Relaxed crystal structures

MnNb2O6 (Pbcn), relaxed in HSE06:
{"group": "Pbcn", "cell": {"a": 14.448, "b": 5.785, "c": 5.066}, "sites": [["Mn", "4c", 0, 0.177, 0.25], ["Nb", "8d", 0.1624, 0.3194, 0.7596], ["O", "8d", 0.0822, 0.1198, 0.9026], ["O", "8d", 0.0998, 0.4007, 0.4411], ["O", "8d", 0.2444, 0.3708, 0.0879]]}
